Relaxed crystal structures

Na5SbS4Cl2 (Amm2), relaxed in r2SCAN+rVV10:
{"group": "Amm2", "cell": {"a": 8.062, "b": 11.142, "c": 6.726}, "sites": [["Na", "2a", 0, 0, 0], ["Na", "8f", 0.2502, 0.1953, 0.4828], ["Sb", "2b", 0.5, 0, 0.9592], ["S", "4c", 0.2657, 0, 0.7541], ["S", "4e", 0.5, 0.1685, 0.1683], ["Cl", "4d", 0, 0.1939, 0.2178]]}

Na3TlBr3Cl (Pm-3m), relaxed in r2SCAN+rVV10:
{"group": "Pm-3m", "cell": {"a": 6.133}, "sites": [["Tl", "1a", 0, 0, 0], ["Cl", "1b", 0.5, 0.5, 0.5], ["Na", "3c", 0, 0.5, 0.5], ["Br", "3d", 0.5, 0, 0]]}

KNa4I4Cl (I4/m), relaxed in r2SCAN+rVV10:
{"group": "I4/m", "cell": {"a": 10.143, "c": 6.324}, "sites": [["K", "2a", 0, 0, 0], ["Cl", "2b", 0, 0, 0.5], ["Na", "8h", 0.2253, 0.404, 0], ["I", "8h", 0.3129, 0.1061, 0]]}

KNa3Cl4 (Pm-3m), relaxed in r2SCAN+rVV10:
{"group": "Pm-3m", "cell": {"a": 5.792}, "sites": [["K", "1a", 0, 0, 0], ["Cl", "1b", 0.5, 0.5, 0.5], ["Na", "3c", 0, 0.5, 0.5], ["Cl", "3d", 0.5, 0, 0]]}

NaCl (Pm-3m), relaxed in r2SCAN+rVV10:
{"group": "Pm-3m", "cell": {"a": 3.435}, "sites": [["Na", "1a", 0, 0, 0], ["Cl", "1b", 0.5, 0.5, 0.5]]}
